Relaxed structures from a DFT study of the reaction Sc (adatom) + In (top layer) → Sc (top layer) + In (adatom) (incorporation of an adatom) on clean InN(11-20)

They can include metastable forms and reference structures, such as a clean host or a free molecule. Learned potentials proposed many of the starting structures, and made any amorphous part.

A slab (H16In40N40Sc, net moment 1 μB), relaxed in r2SCAN+rVV10 with the first 32 atoms held:
97
Lattice="12.2549 0 0 0 11.4112 0 0 0 22.5" pbc="T T F"
H 4.277 2.294 6
H 10.405 2.294 6
H 1.85 5.147 6
H 7.978 5.147 6
H 4.277 8 6
H 10.405 8 6
H 1.85 10.852 6
H 7.978 10.852 6
H 1.5 2.487 6.607
H 7.627 2.487 6.607
H 4.628 5.34 6.607
H 10.755 5.34 6.607
H 1.5 8.193 6.607
H 7.627 8.193 6.607
H 4.628 11.046 6.607
H 10.755 11.046 6.607
In 1.021 0 7.436
In 7.149 0 7.436
N 1.021 2.165 7.436
N 7.149 2.165 7.436
In 5.106 2.853 7.436
In 11.234 2.853 7.436
N 5.106 5.018 7.436
N 11.234 5.018 7.436
In 1.021 5.706 7.436
In 7.149 5.706 7.436
N 1.021 7.87 7.436
N 7.149 7.87 7.436
In 5.106 8.558 7.436
In 11.234 8.558 7.436
N 5.106 10.723 7.436
N 11.234 10.723 7.436
In 10.181 0.04 9.191
In 4.057 0.052 9.189
N 4.119 2.214 9.245
N 10.234 2.202 9.226
In 2.073 2.888 9.198
In 8.192 2.896 9.196
N 2.015 5.052 9.23
N 8.131 5.06 9.243
In 4.058 5.735 9.193
In 10.175 5.742 9.191
N 4.112 7.897 9.226
N 10.24 7.904 9.228
In 2.074 8.596 9.194
In 8.2 8.595 9.192
N 2.018 10.759 9.23
N 8.143 10.756 9.226
In 1 0.048 10.972
In 7.135 0.051 10.971
N 1.036 2.215 10.969
N 7.173 2.214 10.961
In 5.127 2.88 11.025
In 11.237 2.892 10.978
N 5.088 5.051 10.971
N 11.199 5.061 10.964
In 0.989 5.748 10.967
In 7.129 5.757 11.007
N 1.044 7.916 10.966
N 7.172 7.918 10.96
In 5.13 8.616 10.959
In 11.252 8.607 10.971
N 5.085 10.777 10.955
N 11.209 10.774 10.964
N 2.034 5.048 12.749
In 4.048 5.766 12.711
N 4.084 7.912 12.731
N 8.174 10.743 12.735
In 4.064 0.027 12.772
In 10.188 0.048 12.779
N 4.09 2.194 12.791
N 10.185 2.209 12.756
In 2.063 2.883 12.786
In 8.13 2.893 12.809
N 8.135 5.06 12.796
In 10.177 5.734 12.774
N 10.229 7.894 12.752
In 2.057 8.601 12.782
In 8.197 8.587 12.773
N 2.029 10.758 12.758
In 6.989 0.143 14.314
In 0.836 0.181 14.326
In 11.391 3.021 14.317
In 0.822 5.872 14.306
In 5.302 8.696 14.302
In 11.415 8.73 14.321
N 7.103 2.189 14.509
N 11.177 5.064 14.546
N 5.001 5.204 14.547
In 7.176 5.831 14.547
N 7.207 7.918 14.531
N 5.074 10.741 14.526
N 11.192 10.769 14.543
N 1.045 2.222 14.553
N 1.066 7.908 14.554
In 5.045 2.72 14.658
Sc 5.017 4.926 16.362

A slab (H16In40N40Sc, net moment 1 μB), relaxed in r2SCAN+rVV10 with the first 32 atoms held:
97
Lattice="12.2549 0 0 0 11.4112 0 0 0 22.5" pbc="T T F"
H 4.277 2.294 6
H 10.405 2.294 6
H 1.85 5.147 6
H 7.978 5.147 6
H 4.277 8 6
H 10.405 8 6
H 1.85 10.852 6
H 7.978 10.852 6
H 1.5 2.487 6.607
H 7.627 2.487 6.607
H 4.628 5.34 6.607
H 10.755 5.34 6.607
H 1.5 8.193 6.607
H 7.627 8.193 6.607
H 4.628 11.046 6.607
H 10.755 11.046 6.607
In 1.021 0 7.436
In 7.149 0 7.436
N 1.021 2.165 7.436
N 7.149 2.165 7.436
In 5.106 2.853 7.436
In 11.234 2.853 7.436
N 5.106 5.018 7.436
N 11.234 5.018 7.436
In 1.021 5.706 7.436
In 7.149 5.706 7.436
N 1.021 7.87 7.436
N 7.149 7.87 7.436
In 5.106 8.558 7.436
In 11.234 8.558 7.436
N 5.106 10.723 7.436
N 11.234 10.723 7.436
In 4.047 0.035 9.19
In 10.188 0.04 9.197
N 4.11 2.195 9.229
N 10.236 2.203 9.229
In 2.067 2.889 9.195
In 8.198 2.9 9.194
N 2.016 5.051 9.228
N 8.131 5.062 9.245
In 4.054 5.742 9.189
In 10.179 5.741 9.195
N 4.107 7.906 9.222
N 10.244 7.904 9.231
In 2.065 8.603 9.196
In 8.206 8.592 9.19
N 2.006 10.765 9.241
N 8.146 10.756 9.229
In 5.14 8.6 10.946
In 0.988 0.047 11.008
In 7.158 0.045 10.981
N 1.043 2.214 10.961
N 7.172 2.211 10.972
In 5.125 2.899 10.965
In 11.251 2.894 10.977
N 5.082 5.062 10.955
N 11.211 5.063 10.964
In 1.008 5.745 10.979
In 7.13 5.75 11.021
N 1.046 7.912 10.964
N 7.185 7.921 10.966
In 11.257 8.606 10.978
N 5.108 10.769 10.962
N 11.194 10.771 10.975
In 4.041 0.021 12.72
N 4.079 7.92 12.72
In 10.235 0.037 12.828
N 4.095 2.183 12.763
N 10.209 2.195 12.756
In 2.044 2.874 12.79
In 8.199 2.91 12.768
N 2.049 5.045 12.759
N 8.146 5.074 12.806
In 10.194 5.743 12.772
In 4.077 5.758 12.765
N 10.251 7.907 12.773
In 2.048 8.611 12.778
In 8.221 8.573 12.779
N 8.162 10.746 12.794
N 2.026 10.766 12.763
In 6.974 0.195 14.322
In 11.424 2.997 14.328
In 5.283 3.092 14.273
In 0.819 5.852 14.322
In 5.344 8.589 14.262
In 11.454 8.759 14.346
N 5.258 5.144 14.413
N 7.183 7.722 14.434
N 1.064 2.212 14.545
Sc 7.168 5.734 14.524
N 1.085 7.889 14.548
In 1.012 0.105 14.596
N 7.167 2.233 14.554
N 11.16 5.045 14.551
N 5.056 10.688 14.555
N 11.268 10.795 14.557
In 3.597 11.019 16.227

A slab (H16In40N40Sc, net moment 1 μB), relaxed in r2SCAN+rVV10 with the first 32 atoms held:
97
Lattice="12.2549 0 0 0 11.4112 0 0 0 22.5" pbc="T T F"
H 4.277 2.294 6
H 10.405 2.294 6
H 1.85 5.147 6
H 7.978 5.147 6
H 4.277 8 6
H 10.405 8 6
H 1.85 10.852 6
H 7.978 10.852 6
H 1.5 2.487 6.607
H 7.627 2.487 6.607
H 4.628 5.34 6.607
H 10.755 5.34 6.607
H 1.5 8.193 6.607
H 7.627 8.193 6.607
H 4.628 11.046 6.607
H 10.755 11.046 6.607
In 1.021 0 7.436
In 7.149 0 7.436
N 1.021 2.165 7.436
N 7.149 2.165 7.436
In 5.106 2.853 7.436
In 11.234 2.853 7.436
N 5.106 5.018 7.436
N 11.234 5.018 7.436
In 1.021 5.706 7.436
In 7.149 5.706 7.436
N 1.021 7.87 7.436
N 7.149 7.87 7.436
In 5.106 8.558 7.436
In 11.234 8.558 7.436
N 5.106 10.723 7.436
N 11.234 10.723 7.436
In 4.051 0.046 9.182
In 10.186 0.042 9.194
N 4.121 2.205 9.242
N 10.234 2.204 9.226
In 2.074 2.888 9.194
In 8.193 2.9 9.196
N 2.013 5.05 9.227
N 8.132 5.062 9.242
In 4.054 5.737 9.193
In 10.178 5.74 9.195
N 4.104 7.902 9.22
N 10.242 7.903 9.229
In 2.066 8.601 9.196
In 8.203 8.592 9.192
N 2.009 10.765 9.24
N 8.148 10.756 9.226
N 5.112 10.75 10.935
In 0.983 0.047 10.996
In 7.156 0.044 10.975
N 1.037 2.212 10.958
N 7.171 2.209 10.967
In 5.128 2.912 11.006
In 11.244 2.896 10.975
N 5.079 5.073 10.959
N 11.213 5.065 10.965
In 1.011 5.748 10.978
In 7.127 5.753 11.015
N 1.038 7.916 10.963
N 7.18 7.922 10.961
In 5.132 8.579 10.956
In 11.246 8.603 10.977
N 11.193 10.77 10.974
In 4.054 0.03 12.664
N 10.19 2.198 12.747
N 4.079 7.915 12.74
In 10.206 0.04 12.808
N 4.104 2.187 12.776
In 2.067 2.886 12.768
In 8.162 2.929 12.777
N 2.056 5.054 12.758
N 8.141 5.089 12.799
In 4.104 5.74 12.802
In 10.182 5.744 12.769
N 10.222 7.908 12.766
In 2.051 8.595 12.78
In 8.181 8.56 12.797
N 8.153 10.737 12.784
N 2.033 10.756 12.76
In 6.994 0.245 14.307
In 11.405 3.007 14.307
In 0.823 5.853 14.315
In 5.306 8.663 14.296
In 11.43 8.74 14.329
N 5.251 5.068 14.424
N 7.117 7.713 14.432
In 0.934 0.128 14.483
N 1.053 2.218 14.516
In 5.156 2.991 14.542
N 11.164 5.052 14.545
Sc 7.122 5.712 14.52
N 1.064 7.893 14.542
N 5.066 10.756 14.534
N 11.236 10.779 14.547
N 7.17 2.274 14.552
In 3.704 0.612 15.834

A slab (H16In40N40Sc, net moment 1 μB), relaxed in r2SCAN+rVV10 with the first 32 atoms held:
97
Lattice="12.2549 0 0 0 11.4112 0 0 0 22.5" pbc="T T F"
H 4.277 2.294 6
H 10.405 2.294 6
H 1.85 5.147 6
H 7.978 5.147 6
H 4.277 8 6
H 10.405 8 6
H 1.85 10.852 6
H 7.978 10.852 6
H 1.5 2.487 6.607
H 7.627 2.487 6.607
H 4.628 5.34 6.607
H 10.755 5.34 6.607
H 1.5 8.193 6.607
H 7.627 8.193 6.607
H 4.628 11.046 6.607
H 10.755 11.046 6.607
In 1.021 0 7.436
In 7.149 0 7.436
N 1.021 2.165 7.436
N 7.149 2.165 7.436
In 5.106 2.853 7.436
In 11.234 2.853 7.436
N 5.106 5.018 7.436
N 11.234 5.018 7.436
In 1.021 5.706 7.436
In 7.149 5.706 7.436
N 1.021 7.87 7.436
N 7.149 7.87 7.436
In 5.106 8.558 7.436
In 11.234 8.558 7.436
N 5.106 10.723 7.436
N 11.234 10.723 7.436
In 4.062 0.042 9.197
In 10.178 0.039 9.191
N 4.118 2.205 9.239
N 10.232 2.201 9.224
In 2.079 2.901 9.178
In 8.192 2.902 9.195
N 2.008 5.06 9.243
N 8.135 5.063 9.243
In 4.059 5.739 9.195
In 10.179 5.743 9.196
N 4.112 7.903 9.224
N 10.241 7.905 9.227
In 2.075 8.59 9.193
In 8.198 8.592 9.194
N 2.021 10.755 9.224
N 8.142 10.757 9.231
N 1.02 2.194 10.936
N 5.092 5.06 10.948
In 1 0.024 10.963
In 7.14 0.034 10.988
N 7.191 2.202 10.974
In 5.149 2.9 10.993
In 11.233 2.907 10.964
N 11.218 5.07 10.966
In 1.009 5.765 11.012
In 7.137 5.754 11.026
N 1.045 7.93 10.968
N 7.178 7.923 10.961
In 5.129 8.6 10.966
In 11.251 8.607 10.97
N 5.09 10.768 10.962
N 11.204 10.775 10.968
In 2.095 2.901 12.648
N 4.086 7.91 12.739
In 4.091 0.021 12.79
In 10.184 0.031 12.787
N 4.104 2.185 12.756
N 10.222 2.194 12.764
In 8.17 2.916 12.791
N 2.048 5.055 12.784
N 8.175 5.074 12.793
In 4.106 5.75 12.773
In 10.212 5.763 12.779
N 10.225 7.923 12.756
In 2.065 8.579 12.793
In 8.18 8.571 12.794
N 8.159 10.748 12.787
N 2.049 10.76 12.75
In 0.865 0.144 14.312
In 6.959 0.21 14.343
In 11.396 3.068 14.295
In 5.34 8.662 14.3
In 11.434 8.723 14.317
N 5.264 5.092 14.391
N 7.15 7.687 14.419
N 1.092 2.229 14.527
In 5.182 3.004 14.476
N 11.209 5.094 14.547
Sc 7.147 5.703 14.512
In 0.952 5.833 14.542
N 5.096 10.708 14.535
N 11.216 10.78 14.547
N 7.156 2.255 14.559
N 1.066 7.911 14.55
In 2.452 3.487 15.807

A slab (H16In40N40Sc, net moment 1 μB), relaxed in r2SCAN+rVV10 with the first 32 atoms held:
97
Lattice="12.2549 0 0 0 11.4112 0 0 0 22.5" pbc="T T F"
H 4.277 2.294 6
H 10.405 2.294 6
H 1.85 5.147 6
H 7.978 5.147 6
H 4.277 8 6
H 10.405 8 6
H 1.85 10.852 6
H 7.978 10.852 6
H 1.5 2.487 6.607
H 7.627 2.487 6.607
H 4.628 5.34 6.607
H 10.755 5.34 6.607
H 1.5 8.193 6.607
H 7.627 8.193 6.607
H 4.628 11.046 6.607
H 10.755 11.046 6.607
In 1.021 0 7.436
In 7.149 0 7.436
N 1.021 2.165 7.436
N 7.149 2.165 7.436
In 5.106 2.853 7.436
In 11.234 2.853 7.436
N 5.106 5.018 7.436
N 11.234 5.018 7.436
In 1.021 5.706 7.436
In 7.149 5.706 7.436
N 1.021 7.87 7.436
N 7.149 7.87 7.436
In 5.106 8.558 7.436
In 11.234 8.558 7.436
N 5.106 10.723 7.436
N 11.234 10.723 7.436
In 4.059 0.038 9.196
In 10.183 0.034 9.195
N 4.11 2.199 9.226
N 10.24 2.198 9.228
In 2.071 2.892 9.194
In 8.201 2.892 9.193
N 2.014 5.054 9.231
N 8.139 5.056 9.237
In 4.054 5.744 9.19
In 10.183 5.747 9.195
N 4.106 7.906 9.222
N 10.246 7.911 9.239
In 2.068 8.599 9.195
In 8.204 8.6 9.183
N 2.018 10.761 9.228
N 8.135 10.763 9.244
N 7.139 7.897 10.932
In 1.023 0.047 10.985
In 7.128 0.048 11.013
N 1.06 2.216 10.974
N 7.168 2.217 10.966
In 5.118 2.897 10.969
In 11.264 2.893 10.968
N 5.066 5.06 10.959
N 11.226 5.061 10.957
In 7.114 5.726 10.998
In 1.021 5.753 10.988
N 1.07 7.919 10.981
In 5.1 8.617 10.965
In 11.281 8.608 10.99
N 5.081 10.78 10.971
N 11.23 10.773 10.953
N 10.219 2.191 12.738
In 10.191 5.745 12.749
N 10.232 7.903 12.745
In 8.206 8.576 12.659
In 4.108 0.04 12.82
In 10.195 0.022 12.762
N 4.1 2.207 12.77
In 2.067 2.898 12.797
In 8.198 2.89 12.766
N 2.052 5.063 12.785
N 8.143 5.078 12.789
In 4.095 5.758 12.791
N 4.095 7.913 12.766
In 2.046 8.607 12.823
N 8.158 10.743 12.783
N 2.067 10.766 12.767
In 0.839 0.162 14.318
In 5.334 3.044 14.281
In 11.406 3.008 14.319
In 0.804 5.881 14.328
In 5.343 8.713 14.283
N 5.315 5.12 14.398
N 1.057 2.208 14.548
N 11.151 5.051 14.539
Sc 7.19 5.72 14.503
N 7.25 7.797 14.508
In 11.311 8.677 14.489
N 5.149 10.746 14.529
N 11.196 10.769 14.517
In 7.108 0.143 14.56
N 7.228 2.238 14.563
N 1.009 7.918 14.551
In 8.546 9.161 15.797

A slab (H16In40N40Sc, net moment 1 μB), relaxed in r2SCAN+rVV10 with the first 32 atoms held:
97
Lattice="12.2549 0 0 0 11.4112 0 0 0 22.5" pbc="T T F"
H 4.277 2.294 6
H 10.405 2.294 6
H 1.85 5.147 6
H 7.978 5.147 6
H 4.277 8 6
H 10.405 8 6
H 1.85 10.852 6
H 7.978 10.852 6
H 1.5 2.487 6.607
H 7.627 2.487 6.607
H 4.628 5.34 6.607
H 10.755 5.34 6.607
H 1.5 8.193 6.607
H 7.627 8.193 6.607
H 4.628 11.046 6.607
H 10.755 11.046 6.607
In 1.021 0 7.436
In 7.149 0 7.436
N 1.021 2.165 7.436
N 7.149 2.165 7.436
In 5.106 2.853 7.436
In 11.234 2.853 7.436
N 5.106 5.018 7.436
N 11.234 5.018 7.436
In 1.021 5.706 7.436
In 7.149 5.706 7.436
N 1.021 7.87 7.436
N 7.149 7.87 7.436
In 5.106 8.558 7.436
In 11.234 8.558 7.436
N 5.106 10.723 7.436
N 11.234 10.723 7.436
In 4.053 0.035 9.194
In 10.182 0.046 9.19
N 4.109 2.196 9.227
N 10.251 2.209 9.244
In 2.07 2.894 9.195
In 8.204 2.895 9.188
N 2.018 5.055 9.229
N 8.134 5.056 9.241
In 4.059 5.743 9.195
In 10.181 5.738 9.196
N 4.107 7.905 9.224
N 10.239 7.902 9.226
In 2.069 8.597 9.194
In 8.2 8.598 9.188
N 2.013 10.76 9.231
N 8.14 10.763 9.233
N 7.16 7.915 10.941
N 11.225 10.77 10.95
In 7.111 0.03 10.985
In 1.017 0.053 10.983
N 1.075 2.219 10.984
N 7.156 2.2 10.952
In 5.11 2.899 10.971
In 11.281 2.9 11.002
N 5.076 5.06 10.966
N 11.231 5.066 10.958
In 1.026 5.754 10.986
In 7.122 5.751 11.008
N 1.051 7.922 10.97
In 5.115 8.599 10.97
In 11.26 8.601 10.965
N 5.062 10.768 10.975
In 10.177 0.037 12.729
In 8.222 2.912 12.69
N 4.069 7.902 12.746
N 10.224 7.909 12.744
N 8.153 10.731 12.743
In 4.072 0.022 12.814
N 4.114 2.189 12.787
N 10.238 2.203 12.768
In 2.06 2.905 12.823
N 2.061 5.066 12.78
N 8.158 5.067 12.783
In 4.108 5.747 12.808
In 10.202 5.74 12.757
In 2.051 8.61 12.795
In 8.184 8.562 12.753
N 2.022 10.775 12.787
In 0.798 0.214 14.331
In 5.357 3.023 14.284
In 0.814 5.887 14.315
In 5.308 8.665 14.298
In 11.393 8.754 14.324
N 5.29 5.072 14.435
N 7.133 7.709 14.39
In 7.037 0.009 14.454
N 7.289 2.177 14.534
In 11.325 3.014 14.523
N 11.164 5.096 14.548
Sc 7.177 5.741 14.504
N 1.035 7.932 14.547
N 5.088 10.713 14.547
N 11.134 10.803 14.547
N 1.029 2.246 14.554
In 9.103 1.579 15.841

A slab (H16In40N40Sc, net moment 1 μB), relaxed in r2SCAN+rVV10 with the first 32 atoms held:
97
Lattice="12.2549 0 0 0 11.4112 0 0 0 22.5" pbc="T T F"
H 4.277 2.294 6
H 10.405 2.294 6
H 1.85 5.147 6
H 7.978 5.147 6
H 4.277 8 6
H 10.405 8 6
H 1.85 10.852 6
H 7.978 10.852 6
H 1.5 2.487 6.607
H 7.627 2.487 6.607
H 4.628 5.34 6.607
H 10.755 5.34 6.607
H 1.5 8.193 6.607
H 7.627 8.193 6.607
H 4.628 11.046 6.607
H 10.755 11.046 6.607
In 1.021 0 7.436
In 7.149 0 7.436
N 1.021 2.165 7.436
N 7.149 2.165 7.436
In 5.106 2.853 7.436
In 11.234 2.853 7.436
N 5.106 5.018 7.436
N 11.234 5.018 7.436
In 1.021 5.706 7.436
In 7.149 5.706 7.436
N 1.021 7.87 7.436
N 7.149 7.87 7.436
In 5.106 8.558 7.436
In 11.234 8.558 7.436
N 5.106 10.723 7.436
N 11.234 10.723 7.436
In 4.058 0.036 9.196
In 10.181 0.034 9.194
N 4.112 2.198 9.228
N 10.233 2.199 9.225
In 2.074 2.892 9.191
In 8.193 2.899 9.196
N 2.017 5.053 9.225
N 8.129 5.062 9.25
In 4.06 5.746 9.192
In 10.173 5.75 9.185
N 4.108 7.907 9.223
N 10.251 7.911 9.243
In 2.068 8.598 9.195
In 8.203 8.591 9.194
N 2.016 10.761 9.229
N 8.142 10.756 9.229
In 1.006 0.047 10.975
In 7.135 0.032 10.983
N 1.049 2.215 10.964
N 7.169 2.203 10.965
In 5.121 2.895 10.974
In 11.255 2.879 10.966
N 11.223 5.049 10.952
N 5.069 5.059 10.963
In 1.013 5.763 10.964
In 7.113 5.754 11.023
N 1.045 7.925 10.967
N 7.168 7.92 10.954
In 5.12 8.602 10.97
In 11.255 8.616 11.012
N 5.084 10.771 10.966
N 11.211 10.783 10.968
N 2.033 5.045 12.75
In 10.158 5.76 12.68
N 4.063 7.922 12.741
In 4.08 0.016 12.796
In 10.196 0.012 12.798
N 4.088 2.181 12.759
N 10.211 2.198 12.755
In 2.064 2.885 12.781
In 8.183 2.903 12.766
N 8.138 5.065 12.809
In 4.081 5.768 12.785
N 10.237 7.91 12.783
In 2.033 8.623 12.796
In 8.192 8.565 12.778
N 8.163 10.74 12.772
N 2.041 10.78 12.761
In 0.828 0.162 14.326
In 6.972 0.189 14.333
In 5.274 3.04 14.305
In 11.399 2.997 14.319
In 0.875 5.927 14.288
In 5.324 8.674 14.296
N 5.183 5.088 14.446
N 7.128 7.678 14.385
N 1.049 2.221 14.546
N 11.186 5.08 14.539
Sc 7.092 5.705 14.536
N 1.037 7.949 14.542
N 5.101 10.718 14.539
N 7.19 2.236 14.551
In 11.292 8.68 14.591
N 11.196 10.765 14.553
In 9.914 6.339 15.918
